Relaxed surfaces of Zr2Si3Se (Cmcm)

Miller indices refer to the conventional cell with roughly a = 3.7 Å, b = 31.7 Å, c = 3.7 Å. A slab's termination, or an adsorbate's site, needn't be the most stable one. Unless it was free, the lattice is the bulk crystal's, which may come from another functional.

A (010) slab (2 Se, 6 Si and 4 Zr atoms), relaxed in r2SCAN:
12
Lattice="3.6477 0 0 0 3.655 0 0 0 28.8109" pbc="T T F"
Se 0.912 0 7.408
Zr 2.736 1.827 8.525
Si 2.736 0 10.659
Si 0.912 1.827 10.663
Zr 0.912 0 12.824
Si 2.736 1.827 13.638
Si 0.912 1.827 15.173
Zr 2.736 0 15.987
Si 2.736 1.827 18.148
Si 0.912 0 18.152
Zr 0.912 1.827 20.286
Se 2.736 0 21.402
